Relaxed crystal structures

CaScRh2 (Fm-3m), relaxed in r2SCAN:
{"group": "Fm-3m", "cell": {"a": 6.575}, "sites": [["Ca", "4a", 0, 0, 0], ["Sc", "4b", 0.5, 0.5, 0.5], ["Rh", "8c", 0.25, 0.25, 0.25]]}

Sr2ScRh3 (Immm), relaxed in r2SCAN:
{"group": "Immm", "cell": {"a": 4.103, "b": 4.489, "c": 15.304}, "sites": [["Sc", "2a", 0, 0, 0], ["Rh", "2c", 0.5, 0.5, 0], ["Rh", "4j", 0.5, 0, 0.0986], ["Sr", "4j", 0.5, 0, 0.3326]]}

La2ScRh3 (Immm), relaxed in r2SCAN:
{"group": "Immm", "cell": {"a": 3.663, "b": 4.27, "c": 16.42}, "sites": [["Sc", "2a", 0, 0, 0], ["Rh", "2c", 0.5, 0.5, 0], ["Rh", "4j", 0.5, 0, 0.1283], ["La", "4j", 0.5, 0, 0.3356]]}

Ba2ScRh3 (Immm), relaxed in r2SCAN:
{"group": "Immm", "cell": {"a": 3.984, "b": 4.095, "c": 18.595}, "sites": [["Sc", "2a", 0, 0, 0], ["Rh", "2c", 0.5, 0.5, 0], ["Rh", "4j", 0.5, 0, 0.0974], ["Ba", "4j", 0.5, 0, 0.3399]]}

Ba4ScRh5 (Cmmm), relaxed in r2SCAN:
{"group": "Cmmm", "cell": {"a": 4.564, "b": 28.607, "c": 4.296}, "sites": [["Sc", "2a", 0, 0, 0], ["Rh", "2c", 0.5, 0, 0.5], ["Rh", "4j", 0, 0.0503, 0.5], ["Ba", "4i", 0, 0.4074, 0], ["Ba", "4j", 0, 0.1911, 0.5], ["Rh", "4i", 0, 0.2658, 0]]}

Ba2Sc3Rh9 (Immm), relaxed in r2SCAN:
{"group": "Immm", "cell": {"a": 3.933, "b": 3.947, "c": 34.23}, "sites": [["Sc", "2a", 0, 0, 0], ["Rh", "2c", 0.5, 0.5, 0], ["Rh", "4j", 0.5, 0, 0.0561], ["Rh", "4j", 0.5, 0, 0.4439], ["Sc", "4i", 0, 0, 0.1097], ["Rh", "4i", 0, 0, 0.3861], ["Rh", "4j", 0.5, 0, 0.1683], ["Ba", "4j", 0.5, 0, 0.299]]}

Ra2ScRh3 (Immm), relaxed in r2SCAN:
{"group": "Immm", "cell": {"a": 4.123, "b": 4.436, "c": 18.362}, "sites": [["Sc", "2a", 0, 0, 0], ["Rh", "2c", 0.5, 0.5, 0], ["Rh", "4j", 0.5, 0, 0.0839], ["Ra", "4j", 0.5, 0, 0.3444]]}

ScRhGe (Pnma), relaxed in r2SCAN:
{"group": "Pnma", "cell": {"a": 6.548, "b": 4.127, "c": 7.389}, "sites": [["Sc", "4c", 0.0115, 0.25, 0.6955], ["Rh", "4c", 0.1558, 0.25, 0.0625], ["Ge", "4c", 0.2784, 0.25, 0.3866]]}

Ba2Sc3Rh9 (P4/mmm), relaxed in r2SCAN:
{"group": "P4/mmm", "cell": {"a": 4.054, "c": 16.928}, "sites": [["Sc", "1a", 0, 0, 0], ["Rh", "1c", 0.5, 0.5, 0], ["Rh", "4i", 0, 0.5, 0.104], ["Ba", "2h", 0.5, 0.5, 0.2493], ["Rh", "4i", 0, 0.5, 0.3942], ["Sc", "1b", 0, 0, 0.5], ["Sc", "1d", 0.5, 0.5, 0.5]]}

BaSc2Rh4 (P4/mmm), relaxed in r2SCAN:
{"group": "P4/mmm", "cell": {"a": 4.206, "c": 8.177}, "sites": [["Ba", "1c", 0.5, 0.5, 0], ["Rh", "4i", 0, 0.5, 0.2926], ["Sc", "1b", 0, 0, 0.5], ["Sc", "1d", 0.5, 0.5, 0.5]]}

Ba2Sc3Rh9 (Immm), relaxed in r2SCAN:
{"group": "Immm", "cell": {"a": 3.748, "b": 4.121, "c": 34.188}, "sites": [["Sc", "2a", 0, 0, 0], ["Rh", "2c", 0.5, 0.5, 0], ["Rh", "4j", 0.5, 0, 0.0624], ["Sc", "4j", 0.5, 0, 0.432], ["Rh", "4i", 0, 0, 0.1203], ["Rh", "4i", 0, 0, 0.3795], ["Rh", "4j", 0.5, 0, 0.1728], ["Ba", "4j", 0.5, 0, 0.2984]]}
